Relaxed surfaces of Mo9O26 (P2/c)

Miller indices refer to the conventional cell with roughly a = 14.9 Å, b = 4.1 Å, c = 17.3 Å, beta = 95.2°. A slab's termination, or an adsorbate's site, needn't be the most stable one. Unless it was free, the lattice is the bulk crystal's, which may come from another functional.

A (010) slab with NH3 added as an adsorbate (3 H, 36 Mo, 1 N and 104 O atoms), relaxed in r2SCAN+U with the first 61 atoms held:
144
Lattice="14.6162 0 0 -1.5724 16.9005 0 0 0 22.7965" pbc="T T F"
O 6.452 1.121 5.914
O 7.304 7.415 5.88
O 12.992 0.668 6.022
O 3.062 2.818 5.965
O 10.773 5.61 5.954
O 0.855 7.783 6.016
O 8.668 10.646 6.002
O 3.604 14.697 5.999
O -1.17 12.718 6.1
Mo 7.305 7.213 7.534
Mo 6.473 1.307 7.571
Mo 2.93 2.678 7.617
Mo 10.767 5.75 7.601
Mo 12.899 0.749 7.67
O 6.055 5.798 7.735
Mo 0.976 7.704 7.663
Mo 8.759 10.755 7.662
Mo 3.513 14.626 7.658
O 2.467 0.917 7.837
O 7.751 2.679 7.77
O 2.897 7.061 7.847
Mo 13.435 12.638 7.753
O 10.987 1.379 7.884
O 4.9 2.082 7.931
O 1.311 3.413 7.939
O 8.888 6.435 7.865
O 11.378 7.576 7.866
O 9.224 12.53 7.921
O 13.5 2.567 7.994
O 12.543 5.046 8.042
O 0.404 5.871 7.997
O 1.716 9.541 8
O 10.306 9.941 8.041
O 12.737 10.819 8
O 3.008 12.879 7.962
O 1.936 15.464 7.998
O 10.59 15.793 7.995
O 8.407 0.403 8.073
O 10.066 3.916 8.096
O 3.763 4.489 8.121
O 5.431 8.083 8.102
O 7.658 9.029 8.102
O 6.827 11.253 8.105
O 5.43 14.135 8.084
O -0.47 14.472 8.132
O 4.589 16.362 8.095
O 0.062 0.025 8.17
O -0.778 8.4 8.216
O 4.139 10.551 8.198
O 0.604 11.925 8.168
O 11.66 13.373 8.206
O 8.127 14.854 8.211
Mo 14.153 4.274 8.441
Mo 4.318 6.146 8.449
Mo 9.514 2.258 8.451
Mo 12.177 9.127 8.499
Mo 0.108 16.148 8.513
Mo 5.743 9.889 8.631
Mo 2.211 11.182 8.552
Mo 10.07 14.163 8.552
Mo 6.521 15.502 8.616
O 6.59 1.379 9.994
O 10.715 5.781 10.044
O 7.258 7.059 9.988
O 12.774 0.697 10.073
O 3.025 2.651 10.057
O 14.212 4.246 10.138
O 1.112 7.738 10.088
O 9.49 2.195 10.152
O 4.343 6.248 10.152
O 12.002 9.12 10.196
O 8.683 10.689 10.163
O 2.28 11.115 10.247
O 13.412 12.61 10.183
O 9.973 14.221 10.249
O 3.557 14.704 10.154
O 0.292 16.247 10.202
O 5.783 9.87 10.332
O 6.462 15.516 10.317
Mo 6.523 1.4 11.694
Mo 10.818 5.721 11.742
Mo 7.294 7.043 11.687
Mo 12.931 0.747 11.769
Mo 2.97 2.735 11.755
Mo 0.972 7.692 11.775
Mo 8.741 10.725 11.865
Mo -1.169 12.697 11.89
Mo 3.531 14.622 11.856
O 4.922 2.059 12.095
O 1.371 3.501 12.103
O 12.418 4.973 12.073
O 8.882 6.375 12.133
O -0.414 14.414 12.144
O 12.992 16.892 12.12
O 8.453 0.537 12.226
O 13.494 2.423 12.165
O 7.612 2.766 12.228
O 6.209 5.659 12.203
O 0.296 6.019 12.237
O 5.381 7.896 12.228
O 13.826 8.441 12.172
O 7.61 8.844 12.218
O 0.555 11.866 12.241
O 9.291 12.38 12.244
O 2.987 12.959 12.204
O 4.642 16.498 12.236
O 11.098 1.447 12.295
O 2.733 6.97 12.312
O 11.312 7.36 12.294
O 12.658 10.915 12.269
O 11.703 13.509 12.259
O 2.474 1.109 12.358
O 10.012 4.041 12.361
O 3.798 4.392 12.364
O 10.184 9.802 12.381
O 4.119 10.511 12.442
O 8.136 14.819 12.411
O 2.079 15.516 12.423
O 10.577 15.984 12.429
Mo 14.213 4.255 12.519
O 1.649 9.39 12.458
Mo 12.183 9.182 12.585
O 6.98 11.112 12.584
O 5.29 14.223 12.556
Mo 0.148 16.158 12.6
Mo 9.532 2.284 12.655
Mo 4.316 6.144 12.661
Mo 2.175 11.134 12.679
Mo 10.078 14.224 12.671
Mo 5.71 9.738 12.77
Mo 6.555 15.604 12.757
O 14.173 4.205 14.176
O 9.449 2.2 14.316
O 4.402 6.221 14.321
O 12.192 9.135 14.253
O 2.172 11.303 14.34
N -1.143 12.727 14.283
O 10.063 14.086 14.333
O 0.013 16.115 14.257
O 5.706 9.529 14.425
O 6.568 15.792 14.414
H -0.357 12.195 14.643
H -1.051 13.676 14.638
H 12.629 12.335 14.689

A (010) slab with NH3 added as an adsorbate (3 H, 36 Mo, 1 N and 104 O atoms), relaxed in r2SCAN+U with the first 61 atoms held:
144
Lattice="14.6162 0 0 -1.5724 16.9005 0 0 0 22.7965" pbc="T T F"
O 6.452 1.121 5.914
O 7.304 7.415 5.88
O 12.992 0.668 6.022
O 3.062 2.818 5.965
O 10.773 5.61 5.954
O 0.855 7.783 6.016
O 8.668 10.646 6.002
O 3.604 14.697 5.999
O -1.17 12.718 6.1
Mo 7.305 7.213 7.534
Mo 6.473 1.307 7.571
Mo 2.93 2.678 7.617
Mo 10.767 5.75 7.601
Mo 12.899 0.749 7.67
O 6.055 5.798 7.735
Mo 0.976 7.704 7.663
Mo 8.759 10.755 7.662
Mo 3.513 14.626 7.658
O 2.467 0.917 7.837
O 7.751 2.679 7.77
O 2.897 7.061 7.847
Mo 13.435 12.638 7.753
O 10.987 1.379 7.884
O 4.9 2.082 7.931
O 1.311 3.413 7.939
O 8.888 6.435 7.865
O 11.378 7.576 7.866
O 9.224 12.53 7.921
O 13.5 2.567 7.994
O 12.543 5.046 8.042
O 0.404 5.871 7.997
O 1.716 9.541 8
O 10.306 9.941 8.041
O 12.737 10.819 8
O 3.008 12.879 7.962
O 1.936 15.464 7.998
O 10.59 15.793 7.995
O 8.407 0.403 8.073
O 10.066 3.916 8.096
O 3.763 4.489 8.121
O 5.431 8.083 8.102
O 7.658 9.029 8.102
O 6.827 11.253 8.105
O 5.43 14.135 8.084
O -0.47 14.472 8.132
O 4.589 16.362 8.095
O 0.062 0.025 8.17
O -0.778 8.4 8.216
O 4.139 10.551 8.198
O 0.604 11.925 8.168
O 11.66 13.373 8.206
O 8.127 14.854 8.211
Mo 14.153 4.274 8.441
Mo 4.318 6.146 8.449
Mo 9.514 2.258 8.451
Mo 12.177 9.127 8.499
Mo 0.108 16.148 8.513
Mo 5.743 9.889 8.631
Mo 2.211 11.182 8.552
Mo 10.07 14.163 8.552
Mo 6.521 15.502 8.616
O 6.588 1.373 9.998
O 3.031 2.651 10.045
O 10.713 5.774 10.043
O 7.266 7.06 9.993
O 12.78 0.697 10.088
O 14.194 4.208 10.136
O 1.114 7.767 10.139
O 13.434 12.634 10.148
O 9.49 2.191 10.152
O 4.362 6.238 10.152
O 11.991 9.147 10.195
O 8.691 10.688 10.169
O 2.262 11.162 10.248
O 3.549 14.706 10.161
O 0.277 16.218 10.205
O 5.793 9.869 10.332
O 9.997 14.21 10.251
O 6.46 15.518 10.317
Mo 6.522 1.393 11.697
Mo 2.97 2.726 11.743
Mo 10.808 5.725 11.74
Mo 7.299 7.049 11.691
Mo 12.925 0.73 11.784
Mo 0.941 7.688 11.84
Mo -1.177 12.692 11.838
Mo 8.742 10.724 11.87
Mo 3.53 14.636 11.863
O 4.921 2.053 12.098
O 1.37 3.484 12.093
O 12.401 4.956 12.084
O 0.264 5.973 12.076
O 8.891 6.381 12.143
O 13.799 8.467 12.104
O 12.993 16.883 12.13
O 8.448 0.532 12.228
O 13.489 2.406 12.211
O 7.607 2.76 12.23
O 6.219 5.662 12.212
O 5.389 7.898 12.219
O 7.621 8.851 12.221
O 9.299 12.381 12.246
O 2.978 12.973 12.226
O 4.636 16.489 12.243
O 2.474 1.095 12.319
O 11.095 1.431 12.3
O 2.755 6.959 12.257
O 11.328 7.366 12.274
O 1.66 9.459 12.333
O 12.678 10.955 12.327
O -0.444 14.385 12.254
O 10.006 4.03 12.355
O 3.801 4.387 12.358
O 10.2 9.813 12.401
O 4.128 10.529 12.411
O 0.508 11.914 12.375
O 11.734 13.472 12.356
O 8.145 14.815 12.396
O 2.067 15.514 12.423
O 10.589 15.963 12.429
Mo 14.202 4.241 12.488
O 5.294 14.217 12.547
Mo 4.317 6.14 12.641
Mo 12.168 9.193 12.586
O 6.986 11.122 12.577
Mo 0.139 16.156 12.628
Mo 9.53 2.279 12.656
Mo 2.173 11.162 12.684
Mo 10.081 14.204 12.699
Mo 5.706 9.749 12.752
Mo 6.563 15.593 12.752
O -0.39 4.305 14.152
N 0.878 7.639 14.247
O 12.248 9.072 14.249
O 9.447 2.201 14.317
O 4.365 6.24 14.307
O 2.243 11.199 14.35
O 0.045 16.212 14.279
O 5.683 9.54 14.409
O 10.005 14.105 14.355
O 6.581 15.774 14.41
H 0.726 6.701 14.606
H 1.745 7.981 14.648
H 0.129 8.22 14.611

A (010) slab with NH3 added as an adsorbate (3 H, 36 Mo, 1 N and 104 O atoms), relaxed in r2SCAN+U with the first 61 atoms held:
144
Lattice="14.6162 0 0 -1.5724 16.9005 0 0 0 22.7965" pbc="T T F"
O 6.452 1.121 5.914
O 7.304 7.415 5.88
O 12.992 0.668 6.022
O 3.062 2.818 5.965
O 10.773 5.61 5.954
O 0.855 7.783 6.016
O 8.668 10.646 6.002
O 3.604 14.697 5.999
O -1.17 12.718 6.1
Mo 7.305 7.213 7.534
Mo 6.473 1.307 7.571
Mo 2.93 2.678 7.617
Mo 10.767 5.75 7.601
Mo 12.899 0.749 7.67
O 6.055 5.798 7.735
Mo 0.976 7.704 7.663
Mo 8.759 10.755 7.662
Mo 3.513 14.626 7.658
O 2.467 0.917 7.837
O 7.751 2.679 7.77
O 2.897 7.061 7.847
Mo 13.435 12.638 7.753
O 10.987 1.379 7.884
O 4.9 2.082 7.931
O 1.311 3.413 7.939
O 8.888 6.435 7.865
O 11.378 7.576 7.866
O 9.224 12.53 7.921
O 13.5 2.567 7.994
O 12.543 5.046 8.042
O 0.404 5.871 7.997
O 1.716 9.541 8
O 10.306 9.941 8.041
O 12.737 10.819 8
O 3.008 12.879 7.962
O 1.936 15.464 7.998
O 10.59 15.793 7.995
O 8.407 0.403 8.073
O 10.066 3.916 8.096
O 3.763 4.489 8.121
O 5.431 8.083 8.102
O 7.658 9.029 8.102
O 6.827 11.253 8.105
O 5.43 14.135 8.084
O -0.47 14.472 8.132
O 4.589 16.362 8.095
O 0.062 0.025 8.17
O -0.778 8.4 8.216
O 4.139 10.551 8.198
O 0.604 11.925 8.168
O 11.66 13.373 8.206
O 8.127 14.854 8.211
Mo 14.153 4.274 8.441
Mo 4.318 6.146 8.449
Mo 9.514 2.258 8.451
Mo 12.177 9.127 8.499
Mo 0.108 16.148 8.513
Mo 5.743 9.889 8.631
Mo 2.211 11.182 8.552
Mo 10.07 14.163 8.552
Mo 6.521 15.502 8.616
O 6.589 1.4 9.984
O 10.723 5.798 10.047
O 7.247 7.065 9.986
O 12.769 0.694 10.067
O 3.022 2.659 10.064
O 14.213 4.236 10.138
O 1.105 7.728 10.089
O 9.485 2.201 10.151
O 4.341 6.25 10.152
O 12.001 9.115 10.195
O 8.682 10.678 10.158
O 2.278 11.11 10.248
O 13.42 12.626 10.174
O 9.964 14.217 10.25
O 3.557 14.706 10.151
O 0.313 16.241 10.2
O 5.781 9.872 10.333
O 6.462 15.521 10.317
Mo 6.528 1.43 11.684
Mo 10.827 5.73 11.744
Mo 7.291 7.053 11.685
Mo 12.947 0.702 11.765
Mo 2.979 2.752 11.761
Mo 0.958 7.673 11.775
Mo 8.737 10.704 11.859
Mo 13.392 12.769 11.884
Mo 3.527 14.613 11.853
O 4.924 2.085 12.095
O 1.369 3.493 12.115
O 12.417 4.955 12.067
O 8.886 6.406 12.118
O -0.381 14.388 12.119
O -1.569 16.897 12.057
O 8.44 0.572 12.231
O 13.494 2.395 12.222
O 7.609 2.798 12.209
O 6.209 5.671 12.212
O 0.283 6.007 12.22
O 5.366 7.91 12.222
O 13.824 8.444 12.167
O 7.602 8.856 12.223
O 12.653 10.933 12.232
O 0.529 11.851 12.223
O 9.29 12.354 12.24
O 2.96 12.961 12.192
O 11.744 13.497 12.204
O 4.643 16.521 12.219
O 11.087 1.485 12.275
O 2.72 6.972 12.315
O 11.334 7.361 12.317
O 2.497 1.121 12.379
O 9.996 4.079 12.369
O 3.794 4.41 12.356
O 10.191 9.783 12.375
O 4.104 10.531 12.434
O 8.11 14.878 12.437
O 2.101 15.541 12.438
O 10.604 16.026 12.405
Mo 14.202 4.226 12.527
O 1.643 9.379 12.464
Mo 12.185 9.199 12.574
O 6.969 11.121 12.571
O 5.269 14.239 12.561
Mo 0.182 16.188 12.597
Mo 9.54 2.308 12.65
Mo 4.316 6.165 12.66
Mo 2.135 11.125 12.662
Mo 9.993 14.209 12.68
Mo 5.693 9.757 12.761
Mo 6.52 15.649 12.773
O 14.177 4.224 14.184
O 12.206 9.179 14.243
O -0.008 16.116 14.245
O 9.456 2.216 14.312
O 4.398 6.236 14.32
O 2.142 11.316 14.323
N -1.153 12.708 14.269
O 10.056 14.072 14.332
O 5.69 9.547 14.416
O 6.52 15.832 14.43
H 12.706 12.149 14.647
H -0.284 12.311 14.611
H -1.235 13.64 14.665

A (010) slab with NH3 added as an adsorbate (3 H, 36 Mo, 1 N and 104 O atoms), relaxed in r2SCAN+U with the first 61 atoms held:
144
Lattice="14.6162 0 0 -1.5724 16.9005 0 0 0 22.7965" pbc="T T F"
O 6.452 1.121 5.914
O 7.304 7.415 5.88
O 12.992 0.668 6.022
O 3.062 2.818 5.965
O 10.773 5.61 5.954
O 0.855 7.783 6.016
O 8.668 10.646 6.002
O 3.604 14.697 5.999
O -1.17 12.718 6.1
Mo 7.305 7.213 7.534
Mo 6.473 1.307 7.571
Mo 2.93 2.678 7.617
Mo 10.767 5.75 7.601
Mo 12.899 0.749 7.67
O 6.055 5.798 7.735
Mo 0.976 7.704 7.663
Mo 8.759 10.755 7.662
Mo 3.513 14.626 7.658
O 2.467 0.917 7.837
O 7.751 2.679 7.77
O 2.897 7.061 7.847
Mo 13.435 12.638 7.753
O 10.987 1.379 7.884
O 4.9 2.082 7.931
O 1.311 3.413 7.939
O 8.888 6.435 7.865
O 11.378 7.576 7.866
O 9.224 12.53 7.921
O 13.5 2.567 7.994
O 12.543 5.046 8.042
O 0.404 5.871 7.997
O 1.716 9.541 8
O 10.306 9.941 8.041
O 12.737 10.819 8
O 3.008 12.879 7.962
O 1.936 15.464 7.998
O 10.59 15.793 7.995
O 8.407 0.403 8.073
O 10.066 3.916 8.096
O 3.763 4.489 8.121
O 5.431 8.083 8.102
O 7.658 9.029 8.102
O 6.827 11.253 8.105
O 5.43 14.135 8.084
O -0.47 14.472 8.132
O 4.589 16.362 8.095
O 0.062 0.025 8.17
O -0.778 8.4 8.216
O 4.139 10.551 8.198
O 0.604 11.925 8.168
O 11.66 13.373 8.206
O 8.127 14.854 8.211
Mo 14.153 4.274 8.441
Mo 4.318 6.146 8.449
Mo 9.514 2.258 8.451
Mo 12.177 9.127 8.499
Mo 0.108 16.148 8.513
Mo 5.743 9.889 8.631
Mo 2.211 11.182 8.552
Mo 10.07 14.163 8.552
Mo 6.521 15.502 8.616
O 6.593 1.382 9.993
O 10.72 5.783 10.046
O 7.256 7.056 9.986
O 12.775 0.697 10.072
O 3.025 2.652 10.054
O 14.211 4.246 10.138
O 1.111 7.736 10.087
O 9.491 2.194 10.152
O 4.342 6.248 10.152
O 12.002 9.117 10.195
O 8.684 10.688 10.162
O 2.28 11.116 10.248
O 13.42 12.618 10.18
O 9.971 14.222 10.249
O 3.555 14.708 10.154
O 0.289 16.242 10.202
O 5.784 9.87 10.332
O 6.462 15.517 10.317
Mo 6.525 1.402 11.693
Mo 10.818 5.724 11.743
Mo 7.294 7.041 11.685
Mo 12.933 0.748 11.768
Mo 2.97 2.734 11.752
Mo 0.972 7.693 11.775
Mo 8.742 10.727 11.864
Mo -1.166 12.699 11.887
Mo 3.53 14.624 11.856
O 4.923 2.06 12.092
O 1.373 3.503 12.101
O 12.419 4.975 12.079
O 8.884 6.374 12.13
O 12.99 16.891 12.121
O 8.456 0.539 12.224
O 13.496 2.424 12.162
O 7.614 2.768 12.23
O 6.21 5.658 12.203
O 0.295 6.02 12.237
O 5.38 7.895 12.226
O 13.827 8.442 12.175
O 7.609 8.842 12.217
O 12.657 10.913 12.247
O 0.556 11.867 12.239
O 9.29 12.382 12.239
O 2.987 12.96 12.2
O 11.702 13.513 12.247
O -0.411 14.412 12.164
O 4.643 16.501 12.235
O 2.473 1.109 12.348
O 11.101 1.449 12.297
O 2.733 6.97 12.313
O 11.315 7.363 12.298
O 10.014 4.04 12.361
O 3.799 4.392 12.362
O 10.183 9.802 12.385
O 4.122 10.511 12.443
O 8.134 14.819 12.41
O 2.079 15.516 12.429
O 10.573 15.988 12.427
Mo 14.213 4.256 12.519
O 1.65 9.39 12.454
Mo 12.184 9.185 12.582
O 6.982 11.11 12.584
O 5.289 14.226 12.556
Mo 0.149 16.158 12.608
Mo 9.534 2.285 12.656
Mo 4.316 6.143 12.661
Mo 2.177 11.136 12.674
Mo 10.081 14.226 12.666
Mo 5.711 9.734 12.77
Mo 6.556 15.607 12.756
O 14.176 4.202 14.175
O 9.451 2.201 14.316
O 4.402 6.219 14.321
O 12.195 9.154 14.25
O 2.172 11.31 14.334
N -1.181 12.699 14.283
O 10.069 14.083 14.328
O 0.013 16.14 14.264
O 5.708 9.525 14.425
O 6.569 15.796 14.413
H -0.382 12.198 14.662
H 12.6 12.261 14.657
H -1.143 13.644 14.652

A (010) slab (36 Mo and 104 O atoms), relaxed in r2SCAN+U with the first 61 atoms held:
140
Lattice="14.6162 0 0 -1.5724 16.9005 0 0 0 22.7965" pbc="T T F"
O 6.452 1.121 5.914
O 7.304 7.415 5.88
O 12.992 0.668 6.022
O 3.062 2.818 5.965
O 10.773 5.61 5.954
O 0.855 7.783 6.016
O 8.668 10.646 6.002
O 3.604 14.697 5.999
O -1.17 12.718 6.1
Mo 7.305 7.213 7.534
Mo 6.473 1.307 7.571
Mo 2.93 2.678 7.617
Mo 10.767 5.75 7.601
Mo 12.899 0.749 7.67
O 6.055 5.798 7.735
Mo 0.976 7.704 7.663
Mo 8.759 10.755 7.662
Mo 3.513 14.626 7.658
O 2.467 0.917 7.837
O 7.751 2.679 7.77
O 2.897 7.061 7.847
Mo 13.435 12.638 7.753
O 10.987 1.379 7.884
O 4.9 2.082 7.931
O 1.311 3.413 7.939
O 8.888 6.435 7.865
O 11.378 7.576 7.866
O 9.224 12.53 7.921
O 13.5 2.567 7.994
O 12.543 5.046 8.042
O 0.404 5.871 7.997
O 1.716 9.541 8
O 10.306 9.941 8.041
O 12.737 10.819 8
O 3.008 12.879 7.962
O 1.936 15.464 7.998
O 10.59 15.793 7.995
O 8.407 0.403 8.073
O 10.066 3.916 8.096
O 3.763 4.489 8.121
O 5.431 8.083 8.102
O 7.658 9.029 8.102
O 6.827 11.253 8.105
O 5.43 14.135 8.084
O -0.47 14.472 8.132
O 4.589 16.362 8.095
O 0.062 0.025 8.17
O -0.778 8.4 8.216
O 4.139 10.551 8.198
O 0.604 11.925 8.168
O 11.66 13.373 8.206
O 8.127 14.854 8.211
Mo 14.153 4.274 8.441
Mo 4.318 6.146 8.449
Mo 9.514 2.258 8.451
Mo 12.177 9.127 8.499
Mo 0.108 16.148 8.513
Mo 5.743 9.889 8.631
Mo 2.211 11.182 8.552
Mo 10.07 14.163 8.552
Mo 6.521 15.502 8.616
O 6.588 1.395 9.989
O 10.726 5.787 10.045
O 7.252 7.069 9.991
O 12.778 0.684 10.073
O 3.028 2.663 10.057
O 14.214 4.235 10.138
O 1.095 7.735 10.097
O 9.487 2.199 10.151
O 4.341 6.252 10.152
O 12.011 9.133 10.197
O 8.687 10.676 10.163
O 13.426 12.641 10.15
O 3.555 14.689 10.159
O 0.304 16.22 10.201
O 5.787 9.87 10.332
O 2.245 11.127 10.25
O 9.988 14.206 10.251
O 6.461 15.52 10.316
Mo 6.528 1.421 11.69
Mo 10.829 5.724 11.743
Mo 7.297 7.053 11.69
Mo 12.951 0.691 11.772
Mo 2.983 2.742 11.755
Mo 0.946 7.684 11.784
Mo 13.41 12.727 11.846
Mo 8.741 10.702 11.863
Mo 3.528 14.604 11.861
O 4.925 2.085 12.101
O 1.375 3.486 12.114
O 12.424 4.953 12.07
O 8.894 6.401 12.121
O -1.566 16.883 12.068
O 8.445 0.561 12.228
O 13.5 2.389 12.224
O 7.613 2.786 12.214
O 6.211 5.675 12.213
O 0.292 6.012 12.212
O 5.372 7.912 12.219
O -0.787 8.446 12.163
O 7.612 8.855 12.232
O 9.301 12.349 12.242
O 2.949 12.952 12.21
O -0.392 14.352 12.198
O 4.645 16.513 12.222
O 2.497 1.106 12.342
O 11.092 1.47 12.277
O 3.791 4.418 12.346
O 2.72 6.991 12.316
O 11.346 7.361 12.298
O 12.692 10.956 12.301
O 11.785 13.451 12.298
O 10.005 4.068 12.362
O 1.63 9.393 12.448
O 10.211 9.791 12.374
O 4.099 10.527 12.408
O 0.484 11.879 12.381
O 8.123 14.868 12.422
O 2.101 15.528 12.44
O 10.618 16.006 12.404
Mo 14.206 4.219 12.524
Mo 9.545 2.297 12.65
Mo 12.174 9.192 12.595
O 6.971 11.123 12.561
O 5.273 14.229 12.555
Mo 0.179 16.174 12.615
Mo 4.312 6.166 12.654
Mo 2.146 11.131 12.705
Mo 10.011 14.193 12.703
Mo 5.69 9.76 12.751
Mo 6.534 15.636 12.765
O 14.185 4.227 14.18
O 9.462 2.209 14.311
O 4.397 6.235 14.314
O 12.197 9.119 14.253
O 0.031 16.181 14.262
O 5.675 9.561 14.406
O 2.245 11.247 14.358
O 10.007 14.086 14.352
O 6.539 15.815 14.421
